Relaxed crystal structures

LiTbCl4 (I41/a), relaxed in r2SCAN+rVV10:
{"group": "I4_1/a", "origin": 2, "cell": {"a": 6.394, "c": 13.059}, "sites": [["Li", "4a", 0, 0.25, 0.125], ["Tb", "4b", 0, 0.25, 0.625], ["Cl", "16f", 0.1706, 0.9677, 0.2047]]}

TbBeCl5 (C2/c), relaxed in r2SCAN+rVV10:
{"group": "C2/c", "cell": {"a": 8.474, "b": 10.575, "c": 9.452, "beta": 116.52}, "sites": [["Tb", "4b", 0, 0.5, 0], ["Be", "4e", 0, 0.1821, 0.25], ["Cl", "8f", 0.1707, 0.0693, 0.4278], ["Cl", "8f", 0.1333, 0.2887, 0.1611], ["Cl", "4e", 0, 0.6094, 0.25]]}

TbScCl6 (P42nm), relaxed in r2SCAN+rVV10:
{"group": "P4_2nm", "cell": {"a": 6.177, "c": 11.218}, "sites": [["Tb", "2a", 0, 0, 0.178], ["Sc", "2a", 0, 0, 0.8359], ["Cl", "4c", 0.1957, 0.1957, 0.9971], ["Cl", "4c", 0.2148, 0.2148, 0.3427], ["Cl", "4c", 0.1962, 0.1962, 0.6753]]}

TbScCl6 (R-3), relaxed in r2SCAN+rVV10:
{"group": "R-3", "cell": {"a": 6.336, "c": 17.663}, "sites": [["Tb", "3a", 0, 0, 0], ["Sc", "3b", 0, 0, 0.5], ["Cl", "18f", 0.3387, 0.3472, 0.086]]}

TbAlCl6 (R-3), relaxed in r2SCAN+rVV10:
{"group": "R-3", "cell": {"a": 6.175, "c": 17.133}, "sites": [["Tb", "3a", 0, 0, 0], ["Al", "3b", 0, 0, 0.5], ["Cl", "18f", 0.3421, 0.362, 0.0889]]}

TbLuCl6 (R-3), relaxed in r2SCAN+rVV10:
{"group": "R-3", "cell": {"a": 6.423, "c": 18.016}, "sites": [["Tb", "3a", 0, 0, 0], ["Lu", "3b", 0, 0, 0.5], ["Cl", "18f", 0.3377, 0.3386, 0.0843]]}

Cs2NaTbCl6 (Fm-3m), relaxed in r2SCAN:
{"group": "Fm-3m", "cell": {"a": 10.753}, "sites": [["Tb", "4a", 0, 0, 0], ["Na", "4b", 0.5, 0.5, 0.5], ["Cs", "8c", 0.25, 0.25, 0.25], ["Cl", "24e", 0.2453, 0, 0]]}

TbScBr2Cl4 (P42nm), relaxed in r2SCAN+rVV10:
{"group": "P4_2nm", "cell": {"a": 6.221, "c": 11.607}, "sites": [["Tb", "2a", 0, 0, 0.1804], ["Sc", "2a", 0, 0, 0.8344], ["Br", "4c", 0.2087, 0.2087, 0.9984], ["Cl", "4c", 0.2165, 0.2165, 0.3376], ["Cl", "4c", 0.1977, 0.1977, 0.6807]]}
